Relaxed structures: amorphous Ge15As12In7Se66

A learned potential made each cell by melting and quenching, and DFT then relaxed it at 0 K.

A cell of the glass, with its volume free (As11Ge15In7Se65), relaxed in r2SCAN+rVV10:
98
Lattice="14.4819 0 0 0 14.4819 0 0 0 14.4819" pbc="T T T"
Se 11.098 7.386 0.001
Ge 8.944 8.325 0.034
As 12.383 0.49 0.296
Se 6.076 10.633 0.26
Se 13.196 2.798 0.498
Ge 8.727 1.834 0.68
Se 7.14 6.777 0.674
Ge 5.413 8.366 0.724
In 5.146 3.001 0.783
As 11.694 9.397 1.296
Se 9.48 3.885 1.484
Se 2.393 11.935 1.627
Se 9.325 9.969 1.671
Se 3.228 1.314 1.786
Ge 4.583 11.208 2.021
Se 7.914 14.461 1.963
Se 1.128 4.819 2.129
Se 1.043 8.58 2.475
Se 11.796 0.305 2.579
In 11.607 2.934 2.738
Se 4.929 4.616 2.773
Ge 2.832 3.516 3.013
Se 12.235 7.922 3.114
Se 4.97 8.996 3.128
Se 13.46 11.488 3.252
Se 5.55 12.619 3.641
Ge 4.18 0.086 3.743
Ge 2.757 8.442 4.028
Ge 7.753 0.64 4.244
As 13.901 9.303 4.166
As 0.712 1.02 4.438
Se 9.263 11.777 4.389
Se 9.082 2.581 4.517
Se 12.899 4.351 4.454
Se 9.245 5.97 4.635
Se 5.609 1.54 4.9
Se 2.295 13.726 4.865
In 11.721 12.382 5.001
Se 2.125 2.884 5.181
Se 3.089 6.454 5.288
As 9.976 8.206 5.397
Ge 11.153 5.186 5.805
Se 2.511 10.029 5.768
Se 8.382 13.414 5.811
Se 11.854 0.291 6.031
Se 14.153 0.355 6.515
Ge 8.751 2.934 6.84
Se 11.681 7.264 6.817
Se 6.873 4.421 6.896
Se 8.08 8.774 6.871
Se 12.423 10.544 6.871
Ge 2.7 7.999 7.044
Se 10.814 3.672 7.644
Se 4.053 1.879 8.033
Se 7.918 1.162 8.15
Se 0.645 7.404 8.069
Se 4.614 8.125 8.408
Se 3.699 12.111 8.374
Ge 6.169 2.805 8.48
Se 5.927 12.754 8.641
As 0.358 9.63 8.964
As 11.931 11.152 9.044
Se 8.752 8.411 9.065
As 8.77 6.015 9.269
Se 9.743 11.725 9.425
Ge 3.826 10.015 9.601
Se 1.9 4.219 9.738
Se 1.357 0.629 9.82
Se 13.407 12.766 9.915
Se 12.763 9.185 10.206
As 3.153 2.21 10.255
Se 6.703 5.885 10.532
Se 6.555 3.557 10.712
Se 10.515 6.371 10.945
Se 1.858 9.542 10.852
As 2.219 13.19 10.949
Se 13.086 2.831 10.968
Ge 5.832 12.585 11.031
Se 5.328 10.28 11.375
Ge 0.517 3.991 11.666
Se 4.215 14.057 11.978
In 9.349 11.336 12.05
Se 7.694 13.364 12.159
In 13.409 11.586 12.318
Se 8.103 9.07 12.46
Se 9.658 5.097 12.724
Se 0.07 6.015 12.766
In 11.55 3.389 12.97
Se 1.843 2.539 13.128
Se 3.675 4.05 13.215
Se 0.926 13.309 13.175
Se 10.271 0.951 13.495
Se 6.961 2.266 13.67
Se 11.255 11.842 13.669
Se 0.174 9.841 13.845
As 2.123 11.227 13.785
Se 3.397 8.107 14.068
In 2.104 5.833 14.427

A cell of the glass, with its volume free (As13Ge15In7Se67), relaxed in r2SCAN+rVV10:
102
Lattice="14.6629 0 0 0 14.6629 0 0 0 14.6629" pbc="T T T"
Ge 9.728 7.68 0.132
As 2.273 10.422 0.535
Se 3.861 13.323 0.591
Se 0.221 9.106 0.745
Se 7.187 3.179 0.764
Se 14.588 14.198 0.849
Se 6.891 0.874 0.909
As 11.43 12.23 1.153
As 4.866 3.414 1.346
Se 9.105 12.147 1.87
Se 4.729 5.699 2.167
Ge 6.946 6.449 2.239
Se 10.679 8.354 2.227
Se 1.413 5.817 2.357
Se 10.205 2.251 2.6
Ge 1.14 8.156 2.681
Se 12.422 5.288 2.798
Ge 3.11 13.716 2.829
As 11.59 0.316 2.93
Se 2.66 1.365 3.034
Se 3.319 9.111 2.99
Se 6.517 0.685 3.278
Se 7.029 8.497 3.439
Se 1.17 12.467 3.432
Se 8.541 5.233 3.531
As 4.835 2.317 3.646
Se 13.525 1.503 3.686
Ge 9.165 7.507 3.85
Ge 11.942 3.276 3.871
Ge 14.374 5.82 4.018
Ge 9.75 12.148 4.129
Se 4.716 12.507 4.12
Se 11.651 10.771 4.44
Ge 2.839 11.024 4.38
Se 14.432 8.134 4.611
Se 10.709 14.195 5.136
As 2.716 4.632 5.238
Se 8.174 11.187 5.589
Se 0.317 4.342 5.761
Se 11.424 3.737 6.095
Se 3.252 6.835 6.119
Se 10.021 7.659 6.059
Ge 10.18 10.009 6.192
In 9.75 1.768 6.354
Se 7.381 2.684 6.425
Se 3.145 14.633 6.447
Se 2.348 10.248 6.504
Se 1.212 1.276 6.865
Se 13.823 13.042 6.926
Se 3.568 3.488 7.23
As 13.329 10.752 7.298
In 1.705 12.653 7.289
Se 6.77 6.239 7.486
Ge 4.509 5.594 7.702
Se 13.51 6.913 8.045
Ge 7.808 4.204 8.207
Se 11.049 10.803 8.206
Se 10.36 0.66 8.702
Se 10.054 5.013 8.705
Se 7.402 9.838 8.653
Se 6.754 13.763 8.659
As 0.915 6.079 9.055
In 1.52 1.2 9.465
As 11.979 2.399 9.461
Se 14.285 10.608 9.516
Se 3.805 9.57 9.787
Ge 13.578 8.394 9.9
Se 2.1 13.103 9.851
In 4.486 14.229 9.904
Se 13.523 0.537 10.01
In 8.057 0.962 10.022
Se 3.889 5.73 10.022
Se 0.204 3.846 10.097
Se 3.843 2.035 10.22
Se 6.961 3.345 10.197
As 7.454 8.155 10.256
In 7.282 11.743 10.515
Se 4.869 7.757 10.825
As 9.824 4.903 11.112
Se 0.723 7.365 11.064
Se 11.544 8.408 11.094
Se 9.716 12.483 11.22
Se 11.006 2.812 11.601
As 11.931 6.12 11.72
In 3.793 10.805 12.102
Se 5.385 12.873 12.101
Se 7.048 9.476 12.178
Se 12.692 14.525 12.209
Se 1.055 3.94 12.314
Se 8.077 0.839 12.632
Se 1.855 0.83 12.733
Se 1.31 11.503 13.066
As 8.873 13.358 13.259
Se 9.637 9.734 13.53
Ge 14.309 1.015 13.605
Se 14.045 3.423 13.832
Se 11.467 6.159 14.084
Se 3.908 9.108 14.058
Ge 1.786 13.593 14.146
Se 11.798 10.417 14.292
Se 10.958 14.142 14.371
Se 7.581 6.648 14.622

A cell of the glass, with its volume free (As11Ge15In7Se65), relaxed in r2SCAN+rVV10:
98
Lattice="14.3733 0 0 0 14.3733 0 0 0 14.3733" pbc="T T T"
Se 7.047 1.626 0.079
Se 13.031 11.744 0.166
Se 1.182 4.063 0.375
Se 0.324 8.19 0.354
Se 5.521 11.988 0.495
Se 12.012 5.81 0.717
Ge 10.917 11.016 0.938
Se 12.537 1.858 1.384
Se 8.19 6.188 1.466
Se 4.718 4.232 1.724
Se 9.67 12.735 1.897
Se 2.091 14.165 1.898
Ge 12.744 7.68 1.97
Se 4.623 8.018 2.034
Ge 5.999 6.101 2.414
Se 11.104 9.298 2.567
Se 9.361 4.652 2.801
Se 3.684 1.122 2.907
In 5.76 11.65 3.038
Se 13.844 2.503 3.268
Se 1.765 9.302 3.267
Se 13.25 12.878 3.441
Ge 0.436 0.333 3.539
Se 2.342 5.54 3.713
Se 6.74 14.106 3.895
Se 13.43 6.966 4.09
As 3.392 7.631 4.11
Se 7.406 9.983 4.162
Se 10.341 1.07 4.306
Se 3.541 11.971 4.339
Se 6.262 5.961 4.782
As 6.723 3.541 4.871
As 0.003 9.124 4.875
As 4.378 14.137 4.893
Ge 11.688 13.679 5.017
In 9.478 5.727 5.199
Se 11.84 4.447 5.53
Se 1.432 0.404 5.727
Se 10.283 11.798 5.689
In 2.942 4.288 5.909
In 7.898 13.048 5.949
Se 4.92 2.567 6.044
Se 9.629 8.179 5.966
As 6.073 9.651 6.112
Se 0.851 2.652 6.181
In 10.263 2.266 6.638
Se 1.547 8.529 6.678
Se 8.185 3.983 6.825
Se 12.69 13.904 7.154
Se 7.716 8.198 7.299
Se 6.346 11.658 7.423
Ge 12.381 4.67 7.816
Se 3.667 6.023 7.753
Se 8.969 0.131 7.951
Se 12.401 8.208 8.029
As 10.72 12.805 7.988
Se 0.339 5.057 8.106
Ge 0.25 7.431 8.348
Se 11.715 2.677 8.771
Se 11.303 6.4 9.042
Se 4.506 4.327 9.236
Se 0.685 0.366 9.312
Se 3.309 10.798 9.341
Se 6.09 1.484 9.59
Se 2.612 1.662 9.635
As 4.296 14.291 9.663
Se 5.313 7.721 10.054
Se 1.377 7.378 10.48
Se 11.917 13.813 10.943
Ge 2.099 9.578 10.976
Se 6.895 10.962 11.02
Se 9.008 7.79 11.143
Ge 4.953 5.653 11.161
Ge 13.865 0.743 11.306
Ge 4.57 11.316 11.32
Se 9.639 2.629 11.545
Ge 6.849 8.653 11.525
Se 0.339 11.075 11.533
In 7.314 1.484 11.87
Se 13.104 2.932 11.96
Se 8.75 13.544 12.04
Se 4.345 13.564 11.984
Se 12.19 8.257 12.23
Se 6.812 4.749 12.36
As 2.204 4.011 12.54
As 10.58 0.74 12.579
Se 3.586 9.762 12.848
Se 3.375 6.073 12.939
Se 3.873 2.339 13.009
Se 0.801 0.325 13.235
Ge 13.581 9.891 13.203
As 13.534 6.485 13.317
Se 9.729 10.484 13.295
As 9.21 8.083 13.534
Se 6.806 8.353 13.875
Ge 14.107 2.311 14.045
Ge 5.665 3.461 14.072
In 7.943 12.4 14.295

A cell of the glass, with its volume free (As13Ge15In7Se67), relaxed in r2SCAN+rVV10:
102
Lattice="14.615 0 0 0 14.615 0 0 0 14.615" pbc="T T T"
Se 1.717 0.595 0.129
Se 8.347 12.146 0.131
Se 5.21 9.284 0.371
Se 8.697 7.514 0.516
As 11.84 13.508 0.48
Se 14.033 12.623 0.637
Se 7.767 3.881 0.705
As 3.893 14.308 0.737
Se 13.705 4.45 1.021
Se 1.753 7.308 1.231
In 9.105 10.066 1.378
In 9.217 1.707 1.541
Se 11.776 9.583 1.514
As 5.524 3.63 1.687
Se 5.169 6.02 1.915
Se 2.972 12.389 1.992
Se 7.149 0.202 2.147
In 7.719 5.924 2.415
Se 11.418 7.562 2.688
In 13.662 11.16 2.718
Ge 0.296 3.409 2.83
Se 11 13.954 2.826
Se 14.395 1.125 2.945
Se 2.592 3.669 2.926
Se 10.867 3.131 3.015
Se 1.018 9.541 3.238
Ge 12.131 1.268 3.642
Se 8.172 9.727 3.741
As 4.475 12.72 3.865
Ge 6.294 1.166 4.102
Se 6.061 3.52 4.084
Se 4.025 0.434 4.257
Ge 9.769 8.116 4.351
Se 8.762 6.025 4.732
Se 14.244 4.606 4.842
Se 3.275 7.263 5.048
Se 13.903 12.372 5.002
Ge 1.145 10.927 5.108
As 7.843 12.924 5.248
In 2.384 4.826 5.263
Se 3.29 11.709 5.737
Se 7.634 0.594 6
Se 12.238 1.089 6.031
Se 10.084 12.38 6.058
Se 10.928 8.645 6.329
Ge 13.023 3.251 6.55
As 11.517 5.185 6.815
Se 3.35 3.354 7.114
As 3.105 8.372 7.139
Se 0.838 9.492 7.057
Se 7.155 9.915 7.102
Ge 9.515 10.355 7.134
Se 6.618 12.196 7.194
Se 9.567 3.856 7.324
Se 5.962 6.317 7.766
Se 0.603 0.904 8.024
Se 13.038 12.859 8.401
Ge 3.995 5.167 8.451
Se 14.228 3.037 8.573
Se 2.171 6.727 8.632
Se 12.529 5.758 8.947
As 1.157 11.354 8.978
Se 4.082 0.26 9.314
As 7.304 4.973 9.318
Se 9.559 14.013 9.292
Se 10.136 2.901 9.383
Se 10.198 10.148 9.396
Ge 11.108 12.278 9.651
Se 8.973 6.651 9.769
Se 3.385 10.748 9.867
Ge 1.915 0.649 10.008
Ge 10.65 5.049 10.273
Se 14.598 9.815 10.414
Se 4.415 4.013 10.499
As 13.415 14.112 10.472
Se 6.748 12.271 10.833
Se 0.998 13.301 11.114
Se 1.274 2.492 11.35
Se 6.118 5.367 11.353
Ge 2.093 9.584 11.462
As 8.727 13.627 11.512
In 5.312 14.593 11.592
Se 7.661 1.118 11.706
Se 11.45 8.335 11.831
Se 12.103 12.511 11.795
Se 3.156 7.525 12.031
Se 7.591 8.983 12.15
Se 14.252 6.492 12.517
Se 10.989 4.649 12.579
Se 9.798 9.709 12.795
Se 4.903 2.039 13.273
Ge 2.607 2.263 13.313
In 6.368 11.33 13.3
Se 4.177 12.902 13.344
As 12.032 6.637 13.479
Se 10.139 1.288 13.723
Se 1.713 10.41 13.657
As 6.605 7.512 13.94
Se 2.782 4.53 13.974
Ge 2.965 8.5 14.195
Se 12.415 1.048 14.331
Ge 0.771 5.622 14.452

A cell of the glass, with its volume free (As11Ge15In7Se65), relaxed in r2SCAN+rVV10:
98
Lattice="14.1924 0 0 0 14.1924 0 0 0 14.1924" pbc="T T T"
Ge 12.487 7.582 0.026
Se 11.308 13.547 0.189
Se 9.905 2.856 0.389
Se 4.242 4.146 0.819
Se 2.226 9.84 0.882
As 2.934 12.106 1.208
Se 9.748 10.338 1.334
Se 7.728 13.29 1.376
As 5.987 2.823 1.748
Se 5.916 7.742 1.662
Se 4.36 1.076 1.873
Se 12.701 4.43 1.896
Se 0.563 1.067 2.031
Ge 10.412 3.953 2.418
Se 12.182 7.675 2.377
Ge 11.853 13.2 2.432
Se 13.375 11.31 2.487
Ge 5.774 13.571 2.695
In 4.539 5.897 2.839
Se 4.629 11.489 2.788
Se 9.045 5.857 2.865
As 8.445 11.599 2.939
As 11.405 9.851 3.025
Se 1.992 5.889 3.229
Se 12.87 0.907 3.425
Se 5.93 3.844 4.066
Se 10.215 12.771 4.109
Se 9.806 2.634 4.306
As 0.906 7.607 4.479
Se 2.285 9.603 4.525
Ge 8.255 4.429 4.573
Se 6.627 0.091 4.798
Se 9.133 8.57 5.321
Se 1.098 13.896 5.268
Se 13.979 3.294 5.407
Se 11.875 6.072 5.455
Se 3.547 2.494 5.728
Se 5.788 10.734 5.858
Ge 4.636 0.406 6.079
Se 4.876 7.038 6.127
Ge 3.987 9.272 6.098
Se 12.663 9.817 6.261
Se 2.975 12.904 6.254
Ge 1.364 1.816 6.42
Ge 11.105 8.068 6.565
Se 7.932 5.33 6.711
Ge 13.709 5.244 6.773
Se 1.187 6.92 6.788
Se 12.273 14.015 7.121
In 7.441 9.201 7.174
Se 8.97 1.24 7.341
Se 8.851 11.527 7.79
In 11.53 11.611 7.803
Se 5.625 0.258 8.221
As 11.114 1.431 8.42
As 10.805 5.128 8.365
Ge 4.296 7.31 8.437
Se 3.273 9.422 8.399
In 7.974 3.375 8.483
Se 1.25 1.918 8.753
Se 10.604 7.526 8.818
Se 13.127 4.771 9.024
Se 6.633 7.545 9.247
Se 0.706 12.485 9.212
Se 2.748 5.646 9.258
As 0.075 10.123 9.426
In 3.698 1.478 9.484
Se 5.545 3.681 9.504
Se 2.929 12.642 9.886
Se 5.896 11.258 9.973
Ge 8.102 12.063 9.962
Se 8.187 0.34 10.152
Se 12.138 10.882 10.203
Se 9.658 4.271 10.29
Se 10.547 0.192 10.534
Ge 6.495 9.223 11.073
Se 2.563 6.002 11.541
Se 1.331 9.669 11.493
As 0.533 7.36 11.611
Se 8.834 9.156 11.573
As 5.362 3.987 11.911
Se 9.113 11.436 12.019
Se 3.085 1.639 12.05
Ge 2.695 13.511 12.136
Se 6.869 0.384 12.248
Se 13.223 2.927 12.408
Se 6.775 5.879 12.535
Se 4.877 9.13 12.731
Se 0.395 13.074 12.697
Se 7.187 2.622 12.778
Se 11.089 6.138 12.951
Se 12.072 9.621 13.192
Se 4.351 12.436 13.428
As 4.95 6.919 13.817
Ge 11.826 4.074 13.88
In 13.4 0.914 14.036
Se 0.601 6.955 13.986
In 0.046 10.762 14.017

A cell of the glass, with its volume free (As13Ge15In7Se67), relaxed in r2SCAN+rVV10:
102
Lattice="14.3878 0 0 0 14.3878 0 0 0 14.3878" pbc="T T T"
Ge 7.106 12.865 0.142
Se 6.993 7.157 0.343
Se 4.792 12.35 0.499
Se 8.303 10.968 0.941
Se 12.345 5.503 1.049
Se 7.933 0.4 1.3
In 11.442 2.925 1.274
Se 2.375 5.14 1.318
Se 10.418 11.844 1.502
Se 9.923 8.133 1.67
Se 9.147 4.483 1.851
Se 14.205 8.497 1.969
Se 4.13 1.858 2.056
Se 3.611 8.909 2.466
Ge 4.59 11.11 2.494
Ge 9.815 13.919 2.537
In 0.246 5.669 2.721
Se 11.747 0.871 2.794
As 10.708 6.138 2.768
Ge 3.633 4.003 2.927
Se 5.523 5.468 2.884
Se 1.455 9.823 3.076
Se 13.265 11.766 3.387
Ge 7.446 4.342 3.622
As 5.329 0.899 3.864
Se 6.516 11.157 3.878
Se 3.09 12.267 3.983
Se 7.473 2.065 4.168
Se 13.284 3.936 4.239
As 12.084 9.825 4.194
Se 9.281 13.38 4.847
Se 0.697 0.563 4.982
Se 1.32 6.624 5.036
Se 2.842 3.81 5.155
Se 8.548 5.631 5.295
As 7.019 7.494 5.394
Ge 4.842 11.622 5.522
Se 4.219 1.927 5.786
Se 8.989 8.846 5.755
In 13.596 12.782 5.752
Se 10.487 2.686 5.942
As 13.61 8.928 5.936
Ge 13.915 5.406 5.956
Se 12.244 7.007 6.52
Se 11.821 10.506 6.508
As 9.94 0.441 6.646
Se 4.175 9.656 6.666
In 2.647 14.089 6.689
Se 7.988 10.661 6.887
Se 1.258 11.71 6.999
Se 5.201 13.367 7.037
In 14.105 1.666 7.126
Se 12.191 14.216 7.541
Se 7.134 2.606 7.615
Se 6.55 7.127 7.753
Ge 6.185 9.432 7.911
Ge 9.367 3.325 7.983
Se 14.198 4.118 8.013
Se 4.294 4.468 8.291
Se 9.765 5.558 8.584
Se 1.584 0.763 8.871
In 2.269 3.259 9.277
Se 8.465 13.459 9.391
In 0.769 11.243 9.526
As 6.122 3.571 9.603
Se 14.084 8.813 9.713
Se 11.453 11.396 9.72
Se 10.254 2.372 9.971
Se 3.183 7.624 10
Se 6.26 10.195 10.114
Se 5.319 1.522 10.609
Se 10.157 8.124 10.661
Se 3.083 11.798 10.673
As 10.041 4.688 10.857
Ge 12.172 9.46 10.927
As 9.426 11.836 10.93
Ge 5.216 8.276 11.033
Se 13.467 1.511 11.084
Se 6.771 6.486 11.13
Se 13.858 12.628 11.314
Se 12.328 5.299 11.408
As 8.244 0.321 11.482
Se 2.099 3.878 11.748
As 2.297 8.958 11.836
Se 6.585 13.057 12.249
Ge 1.568 12.565 12.321
Se 10.209 13.613 12.38
Ge 0.962 1.949 12.478
Ge 12.536 3.197 12.461
Se 9.114 9.093 12.535
Se 5.295 2.202 12.937
Se 0.973 7.268 13.065
Se 4.376 8.858 13.139
As 5.778 5.725 13.197
Se 2.392 0.244 13.297
Se 10.433 2.537 13.307
Se 7.082 3.644 13.298
Se 12.245 9.717 13.335
As 9.255 7.125 13.951
Ge 0.075 9.22 14.004
Se 14.121 3.067 14.269
Se 1.565 11.094 14.279
